Relaxed point defects in HfIrZn (Cmcm)

Each is one defect in a periodic cell, named by the atoms that it adds and removes. Nearby atoms may have rearranged, and its site needn't be the most stable one. Unless it was free, the lattice is the bulk crystal's, which may come from another functional.

One Zn vacancy (Hf16Ir16Zn15), relaxed in r2SCAN:
47
Lattice="8.4133 0 -5.1616 8.4133 0 5.1616 0 -9.2417 5.1616" pbc="T T T"
Zn 8.413 -0.052 -2.724
Zn 4.207 0 -2.581
Ir 8.413 -5.562 -1.295
Hf 8.413 -2.635 -1.293
Ir 6.319 -0.921 -1.302
Ir 10.508 -0.921 -1.302
Zn 6.313 -4.618 -0.004
Zn 10.513 -4.618 -0.004
Zn 4.228 0 0
Zn 8.413 0 0
Zn 12.599 0 0
Ir 6.298 -8.308 1.279
Ir 10.529 -8.308 1.279
Hf 4.21 -6.612 1.287
Hf 8.413 -6.647 1.259
Hf 12.617 -6.612 1.287
Ir 4.215 -3.688 1.29
Ir 8.413 -3.694 1.299
Ir 12.612 -3.688 1.29
Hf 2.109 -1.979 1.281
Hf 6.328 -1.984 1.299
Hf 10.498 -1.984 1.299
Hf 14.718 -1.979 1.281
Zn 2.106 -4.621 2.581
Zn 6.314 -4.621 2.581
Zn 10.512 -4.621 2.581
Zn 14.72 -4.621 2.581
Zn 4.207 0 2.581
Hf 2.109 -7.263 3.88
Hf 6.328 -7.258 3.863
Hf 10.498 -7.258 3.863
Hf 14.718 -7.263 3.88
Ir 4.215 -5.554 3.871
Ir 12.612 -5.554 3.871
Ir 8.413 -5.548 3.862
Hf 4.21 -2.629 3.874
Hf 8.413 -2.595 3.903
Hf 12.617 -2.629 3.874
Ir 6.298 -0.933 3.882
Ir 10.529 -0.933 3.882
Zn 6.313 -4.624 5.166
Zn 10.513 -4.624 5.166
Ir 6.319 -8.32 6.463
Ir 10.508 -8.32 6.463
Hf 8.413 -6.607 6.455
Ir 8.413 -3.68 6.457
Zn 8.413 -9.19 7.886
